Relaxed structures: amorphous SiO2/HfO2 with an oxide layer of 75% Ge and 25% Eu

Each slab has the added oxide between SiO2 below and HfO2 above. Learned potentials melted, quenched and relaxed it. DFT then relaxed only its middle, for up to 12 steps.

A slab (Eu2Ge6Hf24O111Si24), relaxed in r2SCAN:
167
Lattice="10.5 0 0 0 10.5 0 0 0 29" pbc="T T F"
O 3.967 4.629 5.024
O 3.258 1.998 5.259
O 1.226 3.705 5.315
O 4.621 7.228 5.357
Si 2.859 3.557 5.619
O 6.643 5.344 5.687
Si 5.016 5.669 5.771
O 6.356 9.007 6.021
O 9.648 1.973 6.087
O 9.304 4.615 6.067
O 8.404 7.239 6.125
O 3.869 9.921 6.076
O 8.76 9.915 6.248
Si 10.417 3.417 6.298
Si 4.815 8.59 6.291
Si 3.644 0.997 6.506
Si 8.084 5.656 6.452
Si 7.81 8.662 6.653
Si 8.967 0.831 7.036
O 5.014 1.647 7.094
O 2.965 3.715 7.23
O 4.716 5.544 7.349
O 2.458 1.23 7.648
O 7.546 1.38 7.594
O 0.539 3.223 7.816
O 4.599 8.04 7.82
O 2.336 6.853 8.004
O 8.011 5.58 8.08
Si 6.07 1.26 8.241
Si 2.073 2.758 8.182
Si 3.93 6.607 8.246
O 9.85 0.458 8.331
O 7.625 8.585 8.286
O 5.637 10.237 8.61
O 10.43 6.488 8.804
O 0.984 8.976 8.896
Si 1.214 7.372 9.066
O 5.719 2.4 9.348
Si 9.105 5.75 9.346
Si 6.9 9.566 9.405
Si 10.383 9.975 9.505
O 2.326 2.668 9.72
O 4.047 6.313 9.871
O 7.605 0.45 10.079
O 10.016 4.698 10.291
O 9.381 8.968 10.322
O 8.27 6.571 10.441
O 0.663 0.293 10.65
O 1.36 6.899 10.657
O 6.764 8.633 10.687
Si 5.62 3.137 10.781
O 5.734 4.754 10.77
Si 8.221 8.032 11.121
Si 2.565 2.986 11.267
Si 0.701 5.388 11.256
Si 4.718 5.896 11.335
O 2.071 4.518 11.364
Si 7.751 1.254 11.517
O 4.17 2.738 11.487
O 6.988 2.677 11.515
O 9.295 1.498 11.954
O 5.04 7.353 12.008
Si 0.355 1.002 12.077
O 1.551 2.119 12.197
O 6.861 0.423 12.567
O 8.646 8.11 12.623
O 0.179 5.855 12.66
Eu 0.359 8.039 12.67
O 4.262 5.117 12.775
O 2.727 8.672 13.258
O 0.521 10.479 13.309
Ge 4.346 8.088 13.443
O 5.15 9.582 13.999
Si 6.421 0.12 14.064
Si 4.524 5.249 14.386
O 4.244 6.831 14.711
O 0.417 7.796 14.798
O 7.714 9.966 14.778
O 6.064 4.852 14.873
Eu 2.04 10.04 14.881
O 6.166 1.481 14.99
O 3.565 4.244 15.29
O 6.922 7.319 15.276
O 3.134 1.385 15.377
Ge 7.075 5.747 16.009
Ge 7.248 8.845 16.009
Ge 3.711 2.73 16.226
O 8.019 3.398 16.413
Ge 6.846 2.106 16.501
O 8.816 5.824 16.513
Hf 10.453 7.468 16.564
O 5.779 9.488 16.709
O 8.851 8.765 16.791
O 1.479 8.96 16.754
O 5.304 2.896 17.111
O 6.383 5.748 17.685
O 7.411 1.05 17.838
O 2.86 2.737 17.837
O 0.499 5.772 17.883
Hf 8.917 4.357 18.018
O 3.484 0.155 18.258
O 0.033 3.2 18.319
O 0.064 0.258 18.389
O 3.563 8.106 18.438
O 3.749 5.1 18.506
Hf 1.806 4.317 18.616
O 0 8.243 18.562
Hf 5.128 9.438 18.572
O 7.08 8.583 18.654
Hf 1.813 9.52 18.665
Hf 8.915 9.575 18.743
O 7.117 3.641 18.839
Ge 5.467 4.438 18.761
O 8.791 5.839 19.488
Hf 3.514 1.618 19.693
O 5.422 0.584 19.796
Hf 0.027 1.713 19.821
Hf 7.114 1.836 19.811
Hf 0.11 6.814 19.905
Hf 3.644 6.768 19.887
Hf 7.113 7.012 19.862
O 8.682 0.54 20.079
O 1.828 0.566 20.108
O 5.07 3.093 20.073
O 1.823 5.717 20.1
O 5.53 5.735 20.069
O 1.845 3.061 20.23
O 8.915 3.002 20.324
O 1.808 8.23 20.313
O 5.27 8.215 20.325
O 8.864 8.236 20.373
O 0.069 1.861 21.938
O 3.574 1.862 21.943
O 7.071 1.863 21.941
O 0.072 7.111 21.938
O 3.573 7.112 21.941
O 7.067 7.112 21.943
O 0.073 4.387 22.133
O 3.575 4.389 22.134
O 7.068 4.389 22.135
O 0.072 9.639 22.133
O 3.574 9.638 22.134
O 7.07 9.64 22.133
Hf 1.824 3.273 22.421
Hf 5.321 3.271 22.425
Hf 8.821 3.273 22.423
Hf 1.822 8.524 22.42
Hf 5.322 8.521 22.424
Hf 8.821 8.524 22.422
Hf 0.073 0.611 23.523
Hf 3.574 0.608 23.525
Hf 7.072 0.609 23.525
Hf 0.073 5.858 23.522
Hf 3.574 5.858 23.525
Hf 7.071 5.857 23.527
O 1.818 1.904 23.895
O 5.326 1.902 23.901
O 8.824 1.903 23.898
O 1.825 4.71 23.948
O 8.821 4.709 23.949
O 8.824 7.15 23.892
O 1.819 7.152 23.892
O 5.322 7.151 23.899
O 1.825 9.963 23.946
O 8.821 9.96 23.948
O 5.32 4.708 23.956
O 5.323 9.959 23.952

A slab (Eu2Ge6Hf24O111Si24), relaxed in r2SCAN:
167
Lattice="10.5 0 0 0 10.5 0 0 0 30" pbc="T T F"
O 2.502 4.258 5.483
O 5.231 5.897 5.705
O 10.445 3.09 5.902
Si 3.899 4.96 6.133
O 7.493 2.953 6.327
O 7.966 6.501 6.362
Si 1.437 3.488 6.496
O 4.702 3.563 6.46
Si 9.06 3.06 6.842
Si 6.396 6.218 6.849
O 0.376 6.528 6.875
O 3.147 6.063 7.106
O 2.119 2.193 7.16
Si 6.14 3.351 7.21
Si 9.309 6.097 7.245
O 9.16 4.525 7.487
O 5.918 7.503 7.705
O 6.425 4.864 7.787
Si 1.668 5.991 7.796
O 9.197 1.808 7.876
O 1.319 4.409 7.856
O 5.834 2.175 8.279
O 5.696 10.062 8.444
O 3.481 0.656 8.525
Si 2.323 1.757 8.713
O 9.209 6.753 8.693
Si 5.029 0.92 8.944
Si 6.169 8.598 8.865
O 7.749 8.847 9.056
O 0.892 1.212 9.235
O 1.892 6.64 9.275
Si 9.854 1.72 9.358
Si 8.991 7.973 9.655
O 10.232 9.002 9.847
O 2.898 2.645 9.954
O 9.622 3.182 10.053
O 5.429 8.126 10.23
O 9.168 0.763 10.467
O 5.055 1.199 10.555
Si 1.852 6.167 10.845
O 0.593 5.124 10.915
O 8.875 7.228 11.082
Si 10.03 10.018 11.097
Si 3.8 2.074 11.213
O 3.331 5.521 11.213
Si 9.924 4.111 11.363
O 3.395 9.342 11.381
Si 4.819 8.611 11.661
O 4.461 3.321 11.899
O 6.028 5.325 11.862
O 1.571 7.285 11.927
O 0.89 10.29 11.851
O 8.536 4.771 11.979
O 8.796 9.492 12.057
Si 4.492 4.912 12.161
O 3 1.18 12.297
O 5.906 9.582 12.418
Si 2.409 10.15 12.386
O 0.038 3.179 12.526
Eu 7.328 0.829 12.628
Si 8.809 7.923 12.553
Si 7.332 5.506 12.801
O 4.668 7.562 12.884
O 7.404 7.2 13.03
O 9.102 1.252 13.659
O 9.858 7.849 13.698
O 5.972 1.93 13.834
O 4.323 5.005 13.781
O 1.938 4.273 13.89
O 2.347 9.486 13.876
Si 0.377 3.73 14.027
Eu 1.143 6.736 13.985
O 7.151 5.04 14.348
O 10.165 5.121 14.323
Hf 5.901 8.51 14.268
Si 3.309 4.184 14.74
O 7.347 9.818 14.662
O 4.616 10.262 15.021
Ge 4.931 1.563 15.117
O 0.323 2.522 15.104
O 3.541 2.638 15.087
Si 9.536 1.501 15.164
Ge 3.062 9.303 15.513
O 7.103 7.556 15.7
O 4.379 7.893 15.678
O 8.383 2.414 15.927
Ge 7.368 5.82 15.927
O 1.842 7.896 15.882
O 9.711 0.136 16.025
O 3.111 5.228 15.993
Hf 8.31 9.285 16.391
O 9.635 7.856 16.584
O 5.533 2.078 16.699
Ge 4.223 6.396 16.723
O 8.66 5.184 16.827
O 2.615 10.325 16.825
O 5.808 5.549 16.877
Ge 7.227 2.012 17.117
Ge 0.699 7.632 17.2
O 7.314 0.277 17.48
O 0.786 6.038 17.899
O 3.505 6.882 18.215
O 7.454 3.153 18.454
O 7.582 8.519 18.54
O 0.933 8.777 18.534
O 4.03 4.272 18.586
O 0.6 3.718 18.662
Hf 9.466 4.983 18.659
Hf 2.442 10.143 18.791
O 4.312 9.358 18.892
Hf 2.287 4.93 19.101
Hf 6.207 9.924 19.078
Hf 5.871 4.691 19.16
O 7.639 5.729 19.191
O 1.921 1.294 19.48
O 9.763 6.504 19.938
O 6.383 1.035 20.019
O 9.459 1.31 20.082
O 5.486 6.385 20.145
Hf 7.806 7.457 20.248
Hf 4.048 7.681 20.247
Hf 0.569 2.481 20.283
Hf 7.81 2.321 20.402
O 2.3 6.561 20.352
Hf 0.621 7.853 20.405
O 9.342 3.849 20.618
O 6.067 8.8 20.738
O 2.378 9.102 20.68
O 6.194 3.726 20.776
O 2.124 3.873 20.752
O 9.373 8.809 20.801
O 0.668 2.535 22.4
O 4.165 2.535 22.401
O 7.667 2.538 22.399
O 0.669 7.786 22.402
O 4.167 7.786 22.403
O 7.67 7.787 22.402
O 0.673 5.063 22.597
O 4.172 5.062 22.596
O 7.673 5.064 22.594
O 0.672 10.311 22.596
O 4.171 10.311 22.597
O 7.672 10.313 22.594
Hf 2.422 3.947 22.886
Hf 5.922 3.949 22.884
Hf 9.422 3.949 22.884
Hf 2.421 9.198 22.888
Hf 5.921 9.199 22.886
Hf 9.421 9.199 22.887
Hf 0.672 1.284 23.984
Hf 4.172 1.284 23.985
Hf 7.673 1.285 23.983
Hf 0.674 6.534 23.987
Hf 4.174 6.532 23.987
Hf 7.673 6.534 23.986
O 2.422 0.136 24.411
O 5.923 0.137 24.409
O 9.422 0.137 24.41
O 2.418 2.577 24.359
O 5.919 2.579 24.355
O 9.419 2.579 24.356
O 2.425 5.385 24.412
O 5.925 5.387 24.41
O 9.423 5.387 24.41
O 2.419 7.827 24.362
O 5.92 7.828 24.358
O 9.422 7.828 24.36

A slab (Eu2Ge6Hf24O111Si24), relaxed in r2SCAN:
167
Lattice="10.5 0 0 0 10.5 0 0 0 29" pbc="T T F"
O 4.016 4.548 5.183
O 1.372 5.433 5.302
O 9.2 5.596 5.255
O 5.059 8.904 5.264
O 6.581 5.103 5.389
O 3.246 7.139 5.362
O 7.426 7.683 5.428
O 5.934 2.507 5.547
O 7.062 10.428 5.501
O 8.515 2.015 5.65
O 2.529 9.743 5.641
O 0.161 3.307 5.823
Si 2.9 5.617 5.77
Si 7.759 6.128 5.837
Si 5.436 4.038 5.854
Si 3.629 8.592 5.934
Si 6.535 8.962 5.93
O 0.315 0.647 5.953
Si 0.003 4.905 5.976
Si 7.073 1.446 6.08
Si 9.963 1.967 6.353
Si 1.467 10.311 6.726
O 2.956 5.472 7.396
O 7.894 6.068 7.448
O 0.84 8.974 7.444
O 5.168 4.098 7.47
O 10.377 5.223 7.575
O 3.792 8.636 7.57
O 6.391 8.9 7.569
O 7.075 1.338 7.699
O 2.117 0.875 7.8
O 5.305 6.587 7.929
O 9.82 1.981 7.973
Si 4.356 5.309 8.194
O 4.625 1.343 8.278
Si 5.158 8.145 8.311
Si 9.157 5.873 8.428
Si 6.098 1.604 8.944
O 9.661 7.347 8.901
Si 0.072 8.679 8.851
Si 3.187 1.149 9.001
O 9.702 10.028 9.068
Si 9.813 1.119 9.328
O 6.515 3.046 9.591
O 8.651 4.866 9.6
O 4.058 5.25 9.768
O 5.052 8.28 9.897
O 3.206 2.448 10.008
O 3.031 10.389 10.006
O 6.11 0.51 10.142
O 1.126 8.547 10.065
O 0.609 1.55 10.221
O 8.575 1.433 10.299
Si 7.449 4.118 10.406
O 6.412 5.221 10.923
Si 2.096 9.465 10.961
Si 4.826 5.284 11.203
Si 4.659 8.228 11.473
Si 3.516 2.567 11.614
Si 5.851 0.452 11.737
O 8.068 3.437 11.748
Si 0.828 1.396 11.843
O 3.11 8.545 11.776
Si 8.441 1.872 11.864
O 4.168 4.015 11.982
O 4.746 6.697 11.994
O 1.247 10.343 12.029
O 4.588 1.425 12.097
O 5.575 9.401 12.148
O 2.056 2.345 12.322
O 7.21 1 12.493
O 9.896 1.68 12.572
Ge 8.133 8.638 14.762
O 9.337 9.867 14.77
O 8.636 7.046 14.851
O 6.599 9.302 14.912
O 7.96 3.759 15.122
O 5.904 5.623 15.221
O 3.137 5.498 15.368
O 3.67 0.318 15.514
Ge 6.457 4.078 15.876
O 0.65 3.901 16.019
Eu 5.815 0.503 16.101
Eu 9.24 5.307 16.116
O 5.123 2.958 16.162
Ge 4.556 6.192 16.164
Ge 1.783 5.15 16.38
Hf 9.731 0.334 16.46
O 1.05 1.239 16.532
O 4.451 7.87 16.461
O 1.056 9.197 16.462
Ge 2.316 10.441 16.45
O 7.954 1.286 16.617
O 0.731 6.497 16.698
O 7.093 4.46 17.586
O 4.699 5.279 17.745
O 2.325 4.501 18.003
O 9.517 9.54 17.984
O 5.802 9.895 18.049
O 9.644 4.117 18.116
Hf 0.728 8.011 18.136
O 2.982 9.889 18.054
O 9.76 1.64 18.198
O 2.8 2.017 18.199
Hf 4.374 3.159 18.175
O 9.283 6.993 18.177
O 6.043 2.052 18.349
Hf 0.916 2.817 18.285
O 6.412 7.297 18.345
Hf 7.999 2.667 18.355
O 2.648 7.349 18.428
Hf 4.492 8.271 18.453
Ge 7.944 7.802 19.026
Hf 6.12 5.491 19.548
Hf 9.747 0.176 19.7
Hf 6.03 0.45 19.727
Hf 9.664 5.335 19.708
Hf 2.726 5.738 19.665
O 0.797 6.482 19.719
Hf 2.783 0.449 19.752
O 7.937 1.22 19.834
O 0.965 1.316 19.819
O 7.804 3.949 20.05
O 4.434 4.168 19.965
O 4.522 6.731 19.957
O 0.769 9.211 19.968
O 4.386 1.53 20.073
O 0.815 3.936 20.079
O 7.934 9.207 20.062
O 7.894 6.446 20.19
O 4.38 9.441 20.162
O 2.628 5.145 21.737
O 6.13 5.147 21.736
O 9.628 5.145 21.736
O 2.627 10.398 21.749
O 6.13 10.396 21.746
O 9.626 10.397 21.751
O 2.628 2.617 21.936
O 6.125 2.618 21.937
O 9.626 2.618 21.938
O 2.628 7.871 21.941
O 6.127 7.87 21.94
O 9.628 7.87 21.941
Hf 0.878 3.732 22.218
Hf 4.377 3.731 22.22
Hf 7.876 3.732 22.219
Hf 0.878 8.985 22.233
Hf 4.378 8.983 22.231
Hf 7.877 8.984 22.232
Hf 2.627 1.148 23.331
Hf 6.127 1.146 23.33
Hf 9.626 1.15 23.332
Hf 2.627 6.393 23.323
Hf 6.127 6.393 23.323
Hf 9.627 6.392 23.323
O 0.877 2.293 23.748
O 7.875 2.293 23.749
O 0.877 5.097 23.693
O 4.378 5.097 23.693
O 7.88 5.098 23.693
O 4.381 10.349 23.705
O 0.878 10.351 23.708
O 7.875 10.351 23.707
O 4.375 2.291 23.751
O 0.877 7.537 23.752
O 4.376 7.537 23.753
O 7.875 7.538 23.752

A slab (Eu2Ge6Hf24O111Si24), relaxed in r2SCAN:
167
Lattice="10.5 0 0 0 10.5 0 0 0 29" pbc="T T F"
O 6.726 3.791 5.043
O 4.233 2.712 5.113
O 1.91 1.123 5.503
O 9.252 4.657 5.54
Si 5.255 3.833 5.729
O 4.84 5.424 5.707
O 0.233 6.815 5.856
O 0.331 9.541 5.878
Si 3.357 1.663 6.029
Si 7.985 3.82 6.071
O 4.16 0.255 6.257
O 8.543 8.26 6.332
O 8.288 2.269 6.39
Si 10.364 5.351 6.495
Si 10.164 8.204 6.492
Si 1.011 0.326 6.604
O 1.026 4.237 6.638
O 6.202 9.382 6.731
O 4.175 7.852 6.863
Si 4.406 6.244 7.073
Si 4.647 9.438 7.11
O 10.489 1.35 7.31
O 2.946 2.609 7.31
O 5.408 3.419 7.325
Si 7.622 9.087 7.385
O 7.623 4.59 7.462
O 3.037 5.492 7.464
Si 8.918 1.454 7.628
Si 2.288 4.052 7.639
O 8.337 10.475 7.722
O 1.908 10.267 7.829
O 9.9 5.67 8.027
O 10.433 8.205 8.106
Si 6.268 4.406 8.315
O 5.475 5.844 8.281
O 4.267 9.809 8.652
O 7.386 8.302 8.77
O 8.599 2.178 9.025
Si 10.288 6.881 9.033
O 1.911 3.981 9.196
Si 2.783 10.151 9.198
O 6.706 3.897 9.776
O 1.134 6.443 9.818
O 2.259 8.876 10.048
O 9.02 6.973 10.1
O 2.924 0.908 10.249
Si 8.058 3.086 10.223
Si 2.03 5.165 10.291
Si 7.544 7.712 10.268
O 3.583 5.595 10.454
O 6.154 6.923 10.712
O 9.238 4.032 10.836
O 7.571 2.074 11.385
Si 4.727 6.363 11.397
O 7.767 8.858 11.407
O 1.31 4.505 11.594
Si 2.444 8.518 11.626
Si 3.246 0.844 11.867
O 3.797 7.646 11.889
Si 10.347 4.019 12.045
O 4.845 0.572 12.184
O 1.022 7.98 12.219
O 2.609 9.935 12.379
O 5.131 5.29 12.517
O 10.292 2.417 12.591
Ge 8.57 1.886 12.809
O 2.742 1.989 12.851
Si 7.899 9.242 12.976
O 8.468 0.246 13.237
O 9.934 4.91 13.323
O 6.401 9.183 13.646
O 9.062 8.293 13.659
Ge 0.313 8.64 13.7
O 7.935 3.13 13.818
Eu 5.7 3.709 13.782
Ge 5.147 10.424 13.809
O 0.502 10.302 14.188
O 5.834 1.377 14.542
Eu 1.402 1.606 14.621
O 7.143 5.154 14.939
O 1.405 7.882 14.856
O 3.79 10.086 14.93
Hf 9.074 4.557 15.009
O 10.114 2.734 15.573
O 4.414 3.375 15.663
O 4.822 6.103 15.705
O 2.151 5.28 15.932
O 9.998 6.076 15.875
O 7.088 7.478 15.986
Si 6.397 6.035 16.086
Ge 1.092 6.698 16.11
O 7.684 2.539 16.43
Ge 3.792 4.843 16.38
Hf 6.116 1.351 16.544
O 7.003 10.159 16.487
Hf 3.025 9.841 16.784
Si 9.204 2.567 16.941
O 1.536 0.885 17.038
Ge 7.425 8.648 17.182
O 4.293 0.843 17.393
O 1.408 7.868 17.421
O 4.219 8.406 17.427
O 9.364 4.092 17.491
O 6.57 5.24 17.473
O 9.006 8.47 17.931
O 9.501 1.411 18.053
O 3.965 4.771 18.119
O 6.458 1.442 18.644
O 6.584 8.217 18.7
O 1.134 4.92 18.773
Hf 1.119 1.119 18.86
O 2.553 9.93 18.92
O 2.669 2.361 19.292
Hf 9.685 4.698 19.341
Hf 4.617 8.161 19.294
Hf 4.468 1.368 19.353
Hf 6.449 4.793 19.374
Hf 1.3 8.244 19.381
O 8.062 6.033 19.608
Hf 8.163 1.402 19.733
O 7.953 3.458 19.699
Hf 2.77 4.809 19.654
O 2.853 6.957 19.689
Hf 8.398 8.095 19.794
O 0.245 9.991 19.928
O 10.446 2.81 19.984
O 5.121 3.206 20.029
O 5.32 6.378 20.039
O 10.353 6.878 19.971
O 4.966 10.023 20.041
O 8.095 10.023 20.142
O 1.449 1.292 21.603
O 6.699 1.294 21.602
O 1.447 4.782 21.604
O 6.698 4.784 21.604
O 1.445 8.283 21.6
O 6.695 8.288 21.599
O 4.172 1.284 21.803
O 9.42 1.286 21.797
O 4.169 4.782 21.803
O 9.419 4.785 21.8
O 4.167 8.28 21.797
O 9.418 8.286 21.791
Hf 0.036 3.035 22.087
Hf 5.286 3.034 22.09
Hf 0.032 6.535 22.083
Hf 5.281 6.532 22.086
Hf 0.033 10.036 22.082
Hf 5.281 10.032 22.084
Hf 2.697 1.282 23.19
Hf 7.947 1.284 23.186
Hf 2.696 4.78 23.192
Hf 7.947 4.785 23.189
Hf 2.694 8.278 23.187
Hf 7.946 8.284 23.183
O 1.402 3.035 23.565
O 3.845 3.03 23.616
O 6.653 3.037 23.566
O 9.095 3.033 23.61
O 1.399 6.532 23.559
O 3.84 6.532 23.614
O 6.651 6.539 23.557
O 9.091 6.538 23.608
O 1.399 10.036 23.556
O 3.839 10.027 23.61
O 6.65 10.038 23.556
O 9.091 10.032 23.608

A slab (Eu2Ge6Hf24O111Si24), relaxed in r2SCAN:
167
Lattice="10.5 0 0 0 10.5 0 0 0 30" pbc="T T F"
O 2.177 1.953 5.364
O 4.917 3.121 5.626
O 10.025 1.533 5.782
O 7.594 2.522 5.878
O 1.139 9.95 5.884
O 7.888 10.375 6.011
Si 1.027 1.058 6.142
Si 3.613 2.255 6.137
O 4.228 0.771 6.311
Si 8.544 1.323 6.426
O 7.317 7.693 6.408
Si 6.32 3.353 6.463
O 6.665 4.953 6.47
O 0.892 7.412 6.622
O 9.104 5.886 6.743
O 3.289 8.769 6.762
Si 1.653 8.799 6.931
O 0.946 4.78 6.965
Si 7.343 9.203 7.011
Si 7.544 6.204 7.05
Si 0.102 6.146 7.272
Si 4.272 9.977 7.28
O 3.107 3.1 7.437
O 5.803 9.532 7.402
O 1.308 1.248 7.747
O 6.145 2.661 7.941
Si 2.081 4.221 7.972
O 8.712 1.345 8.071
O 3.034 5.487 8.328
O 8.376 9.32 8.291
O 1.35 9.315 8.472
O 7.179 6.339 8.629
O 3.615 0.023 8.665
Si 2.012 0.276 8.859
O 10.498 6.438 8.852
Si 8.544 0.18 9.195
O 1.39 3.708 9.341
O 4.826 6.849 9.419
Si 5.765 3.032 9.52
Si 3.87 5.604 9.677
O 4.736 4.24 9.759
Si 6.357 6.958 9.862
O 9.798 10.22 10.193
O 1.89 0.97 10.253
O 7.694 0.973 10.327
O 7.14 3.46 10.262
O 6.388 8.528 10.339
O 5.111 1.795 10.375
Si 10.441 6.712 10.442
O 9.668 2.898 10.456
Si 0.532 3.741 10.706
O 0.902 7.991 10.801
Si 8.199 2.435 10.922
O 2.936 5.907 10.953
O 8.986 7.2 11.002
O 0.24 5.271 11.15
O 6.713 6.125 11.223
Ge 0.114 9.417 11.513
Si 1.874 1.393 11.8
Si 4.954 1.244 11.882
O 1.348 2.923 11.866
Si 5.828 8.712 11.89
O 5.529 10.276 12.102
Si 7.871 6.832 12.163
O 4.432 7.958 12.24
O 0.999 0.184 12.411
O 3.398 1.395 12.382
O 8.165 2.355 12.529
Ge 3.329 6.603 12.535
O 7.108 8.163 12.758
O 5.631 2.18 13.036
O 10.073 8.692 13.025
O 8.492 5.861 13.258
O 1.897 7.299 13.325
O 3.934 5.294 13.42
Si 7.126 2.386 13.79
Si 0.661 8.027 14.065
Eu 3.819 3.333 14.31
O 6.966 3.862 14.393
O 0.159 4.528 14.455
O 1.977 2.323 14.743
O 7.475 1.209 14.836
Ge 9.328 5.599 14.769
O 10.112 7.181 15.022
O 1.191 9.043 15.216
Ge 0.725 3.215 15.544
O 6.363 6.714 15.452
O 9.78 2.321 15.755
O 5.2 2.643 15.905
Hf 6.213 4.787 15.992
O 5.522 9.989 15.973
Hf 8.994 0.6 16.124
O 4.136 5.022 16.15
O 8.439 5.271 16.232
O 8.546 9.015 16.28
Eu 3.112 9.669 16.395
O 1.486 6.623 16.584
Hf 6.524 8.282 16.592
O 4.192 7.805 16.805
Ge 3.235 6.327 16.868
Hf 5.831 1.19 17.018
O 1.4 3.878 17.007
Hf 0.013 8.449 16.953
O 0.232 0.059 17.104
O 7.79 0.97 17.59
O 6.713 4.002 17.746
O 4.05 0.599 17.776
O 6.69 6.809 18.102
Hf 0.811 5.315 18.229
O 9.825 6.83 18.153
O 1.812 8.867 18.16
Hf 8.134 5.19 18.334
O 6.455 9.264 18.499
O 2.797 5.998 18.576
O 9.753 4.238 18.781
O 9.555 9.286 18.819
Hf 0.746 0.011 19.366
O 5.903 1.219 19.391
Hf 7.857 10.493 19.463
Ge 4.241 0.36 19.576
O 2.562 1.088 19.711
O 9.603 1.209 19.67
Hf 6.157 7.636 19.88
O 4.187 9.048 19.891
Hf 2.688 7.548 19.967
Hf 9.652 7.685 20.103
O 0.879 6.13 20.185
O 7.928 6.08 20.187
O 4.467 6.466 20.306
O 7.854 8.676 20.533
O 0.91 8.757 20.483
O 0.899 3.398 21.066
O 4.358 3.395 21.07
O 7.86 3.382 21.055
O 7.724 0.871 21.328
O 0.829 0.894 21.381
O 4.414 0.895 21.355
Hf 2.596 2.385 21.541
Hf 6.121 2.428 21.545
Hf 9.649 2.37 21.451
O 2.615 6.848 21.929
O 6.117 6.847 21.924
O 9.63 6.844 21.928
Hf 0.887 5.31 22.128
Hf 4.387 5.314 22.126
Hf 7.892 5.311 22.126
O 2.636 4.325 22.625
O 6.137 4.327 22.623
O 9.636 4.321 22.633
O 2.62 9.418 22.606
O 6.126 9.42 22.594
O 9.62 9.414 22.609
Hf 4.367 0.019 23.143
Hf 0.866 0.017 23.153
Hf 7.869 0.019 23.155
O 2.626 1.355 23.308
O 6.125 1.355 23.31
O 9.627 1.351 23.326
Hf 9.626 7.747 23.736
Hf 2.623 7.75 23.735
Hf 6.124 7.755 23.73
O 0.877 6.496 23.873
O 4.377 6.5 23.867
O 7.877 6.502 23.864
O 4.379 8.941 24.446
O 0.872 8.937 24.455
O 7.866 8.94 24.455
